Relaxed structures: Fd-3m LaRu2(111) on P63/mmc Zr(0001)

1 cell of LaRu2(111) on 3 of Zr(0001), with [1-10] along [1-100]; the film is strained by +3.5% and +3.5% in the plane and −5.0% along its normal. The learned potential PET-MAD placed the film on the substrate, for up to three pairs of terminations. DFT then relaxed up to 6 Å on each side of the interface, with the rest of the substrate held and the rest of the film rigid, and the same atoms of each slab alone.

The interface (6 La, 12 Ru and 15 Zr atoms), relaxed in r2SCAN+rVV10:
33
Lattice="0 5.6055 0 -4.8545 -2.8027 0 0 0 38.4" pbc="T T F"
Zr -3.248 -1.869 7.136
Zr -1.63 0.934 7.136
Zr -0.012 3.737 7.136
Zr -4.854 -0.936 9.563
Zr -3.236 1.866 9.563
Zr -1.617 4.669 9.563
Zr -3.236 -1.868 12.171
Zr -1.618 0.934 12.171
Zr 0 3.737 12.171
Zr -1.681 -0.854 14.508
Zr -3.267 2.001 14.684
Zr -0.025 2.085 15.079
Zr -1.349 0.255 17.072
Zr -2.743 3.375 17.107
Ru -1.878 -0.76 19.2
Zr -0.204 2.145 19.179
La -3.502 2.042 19.779
Ru -3.47 -0.693 21.313
Ru -1.067 0.729 21.266
Ru -1.112 3.516 21.332
La -3.548 2.139 22.944
Ru -0.307 2.142 23.399
La -1.924 -0.662 23.897
Ru -4.278 0.696 25.443
Ru -4.285 -2.166 25.479
Ru -1.89 2.052 25.468
La -1.809 -0.839 27.023
Ru -3.396 1.923 27.635
La -0.202 1.997 28.017
Ru -2.691 0.712 29.609
Ru -2.891 3.679 29.746
Ru -0.313 5.187 29.735
La -0.752 2.956 31.165

The strained slab of Fd-3m LaRu2(111) alone (6 La and 12 Ru atoms), relaxed in r2SCAN+rVV10:
18
Lattice="0 5.6055 0 -4.8545 -2.8027 0 0 0 25.6" pbc="T T F"
Ru -2.088 -0.702 7.037
La -3.703 2.1 7.011
Ru -3.855 -0.688 8.639
Ru -1.205 0.844 8.633
Ru -1.206 3.365 8.641
La -3.726 2.119 10.343
Ru -0.479 2.11 10.996
La -2.102 -0.68 11.337
Ru -4.483 -2.146 12.944
Ru -4.476 0.716 12.908
Ru -2.088 2.072 12.933
La -2.007 -0.819 14.489
Ru -3.594 1.943 15.1
La -0.399 2.017 15.482
Ru -2.889 0.732 17.074
Ru -3.089 3.699 17.211
Ru -0.511 5.207 17.201
La -0.949 2.976 18.63

The interface (6 La, 12 Ru and 15 Zr atoms), relaxed in r2SCAN+rVV10:
33
Lattice="0 5.6055 0 -4.8545 -2.8027 0 0 0 38.4" pbc="T T F"
Zr -3.248 -1.869 7.552
Zr -1.63 0.934 7.552
Zr -0.012 3.737 7.552
Zr -4.854 -0.936 9.979
Zr -3.236 1.866 9.979
Zr -1.617 4.669 9.979
Zr -3.236 -1.868 12.587
Zr -1.618 0.934 12.587
Zr 0 3.737 12.587
Zr -1.873 -0.797 15.14
Zr -4.845 -1.225 15.153
Zr -2.985 2.028 15.163
Zr -0.005 3.741 16.884
Zr -3.195 -1.838 18.135
Zr -1.575 0.962 18.379
La -4.801 0.981 19.537
Ru -4.789 -1.832 20.616
Ru -2.414 -0.527 20.606
Ru -2.424 2.357 20.61
La -4.843 0.909 22.49
Ru -1.607 0.908 22.655
La -3.221 3.705 23.329
Ru -0.753 2.348 24.85
Ru -3.22 0.9 24.875
Ru -0.76 5.09 24.887
La -3.193 3.716 26.53
Ru -4.803 0.924 26.912
La -1.57 0.919 27.484
Ru -4.08 -0.373 29.23
Ru -4.069 2.183 29.219
Ru -1.413 3.695 29.224
La -1.568 0.892 30.837
Ru -3.174 3.706 30.834

The strained slab of Fd-3m LaRu2(111) alone (6 La and 12 Ru atoms), relaxed in r2SCAN+rVV10:
18
Lattice="0 5.6055 0 -4.8545 -2.8027 0 0 0 25.6" pbc="T T F"
La -0.929 3.842 7.001
Ru -2.712 -0.524 8.545
Ru -0.182 1.003 8.547
Ru -2.627 2.303 8.502
La -4.719 0.993 10.11
Ru -1.422 0.99 10.618
La -3.087 3.775 11.163
Ru -3.161 0.956 12.675
Ru -0.694 2.403 12.65
Ru -0.701 5.146 12.687
La -3.134 3.771 14.33
Ru -4.743 0.979 14.712
La -1.511 0.974 15.284
Ru -4.02 -0.317 17.03
Ru -4.009 2.238 17.019
Ru -1.353 3.75 17.025
La -1.509 0.948 18.637
Ru -3.115 3.761 18.634
